Relaxed structures from a DFT study of these cases:
- a C dangling bond (backed by three Si) with added F near the interface of Al2O3 on 4H-SiC(0001)
- a C dangling bond (backed by three Si) near the interface of Al2O3 on 4H-SiC(0001)

They can include metastable forms and reference structures, such as a clean host or a free molecule. Learned potentials proposed many of the starting structures, and made any amorphous part.

A periodic cell (Al50C75FH3O81Si75, charge -2), relaxed in HSE06:
285
Lattice="11.0974 0 0 -0.4268 11.0892 0 0.2194 0.2714 24.2736" pbc="T T T"
C 8.116 0.763 0.131
C 4.226 4.35 0.059
C 10.278 3.026 0.242
C 7.267 3.699 0.245
C 0.377 8.142 0.206
C 5.539 9.588 0.224
C 0.005 0.046 0.338
C 2.107 2.123 0.298
C 1.243 5.151 0.34
C 6.441 6.633 0.265
C 3.386 7.461 0.266
C 8.62 8.885 0.293
C 2.52 10.381 0.333
C 5.092 1.464 0.363
C 9.409 5.933 0.446
Si 4.68 6.109 0.719
Si 6.438 0.215 0.826
Si 8.557 2.484 0.807
Si 5.541 3.249 0.824
Si 2.574 3.871 0.815
Si 1.658 6.938 0.845
Si 6.839 8.364 0.828
Si 0.424 1.789 0.948
Si 7.677 5.407 0.916
Si 3.866 9.147 0.92
Si 0.814 9.82 0.92
Si 8.939 10.647 0.866
Si 3.368 1.001 1.01
Si 9.859 7.655 0.995
Si 10.662 4.685 1.054
C 6.414 0.266 2.744
C 8.549 2.482 2.747
C 5.545 3.228 2.747
C 4.683 6.169 2.688
C 6.856 8.402 2.745
C 0.421 1.758 2.833
C 2.565 3.951 2.754
C 7.684 5.431 2.808
C 1.703 6.917 2.764
C 3.842 9.155 2.797
C 0.851 9.873 2.808
C 8.971 10.636 2.773
C 3.423 1.001 2.859
C 10.672 4.699 2.891
C 9.83 7.666 2.856
Si 1.702 0.514 3.436
Si 9.811 1.268 3.421
Si 6.838 1.999 3.369
Si 3.851 2.747 3.415
Si 0.877 3.47 3.447
Si 8.951 4.196 3.44
Si 5.964 4.954 3.383
Si 2.994 5.682 3.365
Si 8.111 7.164 3.419
Si 5.132 7.893 3.358
Si 2.139 8.639 3.414
Si 10.242 9.4 3.433
Si 7.266 10.128 3.39
Si 4.291 10.865 3.425
Si 0.016 6.436 3.456
C 1.717 0.519 5.323
C 9.822 1.271 5.319
C 6.838 2.003 5.285
C 3.859 2.748 5.313
C 0.879 3.482 5.335
C 8.969 4.215 5.33
C 5.98 4.964 5.291
C 3.003 5.698 5.286
C 0.02 6.443 5.338
C 8.118 7.179 5.314
C 5.136 7.907 5.276
C 2.149 8.649 5.311
C 10.253 9.407 5.32
C 7.268 10.133 5.292
C 4.289 10.87 5.314
Si 6.42 0.277 5.922
Si 3.432 1.019 5.925
Si 0.441 1.756 5.936
Si 8.536 2.496 5.939
Si 5.569 3.243 5.923
Si 2.585 3.982 5.938
Si 10.687 4.714 5.944
Si 7.688 5.455 5.932
Si 4.707 6.192 5.923
Si 1.732 6.926 5.939
Si 9.829 7.679 5.934
Si 6.837 8.41 5.925
Si 3.863 9.142 5.924
Si 0.871 9.882 5.935
Si 8.971 10.635 5.93
C 6.42 0.281 7.808
C 3.439 1.028 7.81
C 0.453 1.761 7.819
C 8.541 2.506 7.829
C 5.583 3.255 7.816
C 2.591 3.987 7.83
C 10.693 4.723 7.828
C 7.705 5.47 7.819
C 4.717 6.202 7.823
C 1.737 6.929 7.83
C 9.838 7.689 7.812
C 6.842 8.421 7.817
C 3.865 9.154 7.819
C 0.883 9.883 7.817
C 8.98 10.641 7.812
Si 8.117 0.773 8.446
Si 5.152 1.529 8.431
Si 2.166 2.261 8.446
Si 10.26 2.992 8.433
Si 8.553 8.917 8.446
Si 2.588 10.393 8.448
Si 10.7 11.116 8.431
Si 7.281 3.765 8.479
Si 4.302 4.476 8.464
Si 1.306 5.209 8.47
Si 9.413 5.972 8.453
Si 6.429 6.696 8.466
Si 3.441 7.435 8.466
Si 0.452 8.158 8.454
Si 5.567 9.651 8.469
C 8.108 0.775 10.336
C 5.158 1.547 10.296
C 10.261 2.99 10.307
C 9.438 6.001 10.325
C 0.469 8.155 10.345
C 8.559 8.935 10.322
C 2.594 10.411 10.342
C 10.716 11.11 10.309
C 2.176 2.271 10.35
C 7.302 3.795 10.399
C 4.309 4.474 10.367
C 1.31 5.2 10.376
C 6.441 6.705 10.352
C 3.44 7.442 10.366
C 5.563 9.657 10.377
Si 3.47 1.05 10.937
Si 0.454 1.757 10.887
Si 8.554 2.502 10.887
Si 10.668 4.727 10.95
Si 0.898 9.876 10.943
Si 8.993 10.654 10.916
Si 6.389 0.302 10.981
Si 5.602 3.247 10.991
Si 2.6 3.988 10.973
Si 4.741 6.212 10.96
Si 1.74 6.917 10.985
Si 9.847 7.726 10.971
Si 6.857 8.43 10.998
Si 3.857 9.172 10.99
Si 7.767 5.555 11.058
H 0.449 1.727 12.365
O 8.511 2.412 12.54
O 10.551 4.681 12.534
H 4.712 6.193 12.451
O 9.132 10.758 12.544
O 6.202 0.4 12.608
O 3.579 1.119 12.59
O 5.629 3.135 12.639
O 2.687 3.985 12.646
O 1.842 6.886 12.646
O 9.77 7.934 12.62
O 6.914 8.347 12.593
O 3.726 9.285 12.638
O 0.901 9.689 12.583
O 7.984 5.79 12.672
Al 8.133 7.525 13.555
Al 4.302 10.975 13.592
Al 9.625 1.105 13.726
Al 6.967 2.355 13.653
Al 3.654 2.689 13.738
Al 9.407 4.169 13.75
Al 2.114 8.565 13.67
Al 10.241 9.503 13.702
Al 2.549 5.443 13.935
O 10.343 2.683 14.222
O 10.568 11.215 14.392
O 8.013 1.045 14.538
O 7.768 3.791 14.528
O 4.939 1.704 14.623
O 8.763 8.971 14.616
O 2.821 10.252 14.638
O 2.129 1.819 14.679
O 3.818 4.311 14.748
O 2.935 7.121 14.719
O 0.586 8.942 14.816
Al 1.163 11.091 14.908
O 1.221 4.632 14.958
Al 0.763 2.866 15.062
O 9.723 5.327 15.128
O 5.329 10.357 15.1
O 7.599 6.933 15.207
Al 7.773 5.224 15.638
Al 6.773 11.225 15.76
Al 0.129 5.594 15.989
Al 3.991 9.627 16.07
Al 8.187 8.443 16.234
Al 4.908 1.499 16.369
Al 4.413 4.444 16.399
O 6.183 4.499 16.48
Al 2.873 7.223 16.486
O 1.01 6.981 16.58
O 6.619 1.588 16.749
O 0.173 2.391 16.679
Al 0.46 8.727 16.676
O 0.761 10.833 16.685
O 4.579 8.005 16.863
O 2.407 8.967 16.852
O 7.412 10.069 16.921
O 3.753 11.133 17.046
O 9.758 8.57 17.095
O 4.129 2.851 17.196
O 3.222 5.579 17.248
O 8.499 4.889 17.303
Al 7.283 3.263 17.459
O 0.272 4.837 17.654
O 7.278 7.482 17.725
Al 0.475 1.054 17.837
Al 10.343 3.421 17.831
Al 2.18 10.597 17.8
O 8.842 2.531 18.038
Al 5.623 7.788 18.294
O 2.162 1.181 18.421
Al 1.87 5.227 18.445
Al 8.405 6.296 18.417
O 0.579 8.966 18.626
O 9.866 11.167 18.634
Al 7.135 10.323 18.698
Al 3.476 2.299 18.75
Al 9.896 8.966 18.913
O 6.509 3.494 19.004
O 5.558 9.522 18.964
O 10.98 2.463 19.237
O 2.417 3.674 19.214
O 9.691 7.117 19.318
O 2.719 10.06 19.347
Al 9.3 1.385 19.398
O 7.502 0.839 19.492
O 4.761 1.274 19.58
O 5.328 6.459 19.574
O 8.231 9.329 19.611
O 1.68 6.502 19.675
Al 1.815 8.466 19.825
Al 4.318 10.532 19.791
O 7.959 5.476 19.885
Al 6.255 4.93 20.116
Al 6.201 2.217 20.201
Al 1.325 2.838 20.425
O 3.42 8.237 20.586
O 5.125 3.644 20.894
Al 9.338 6.262 20.91
O 1.313 1.155 21.08
O 0.529 4.258 21.13
Al 4.412 6.984 21.095
O 10.19 9.593 21.062
O 9.579 1.093 21.223
Al 1.44 5.847 21.411
Al 8.467 9.208 21.419
O 1.357 9.022 21.532
O 4.457 10.358 21.54
Al 10.625 11.256 21.504
O 3.32 5.67 21.632
O 7.324 2.412 21.707
O 10.945 6.837 21.699
O 8.3 7.455 21.742
O 2.74 2.89 21.82
O 5.739 7.944 21.889
O 6.525 5.299 21.953
O 7.213 10.384 21.967
O 9.204 4.726 22.069
Al 2.979 9.388 22.082
Al 3.997 4.095 22.214
Al 8.199 0.971 22.367
Al 7.616 4.008 22.548
Al -0.067 8.482 22.488
Al 5.704 9.631 22.532
Al 6.904 6.871 22.614
Al 2.161 1.452 22.734
Al 10.78 4.22 22.725
O 3.528 8.094 23.147
O 2.586 10.894 23.147
O 0.451 0.521 23.193
F 5.161 1.74 23.189
O 1.134 5.247 23.21
O 9.311 9.218 23.18
H 9.676 6.257 23.632
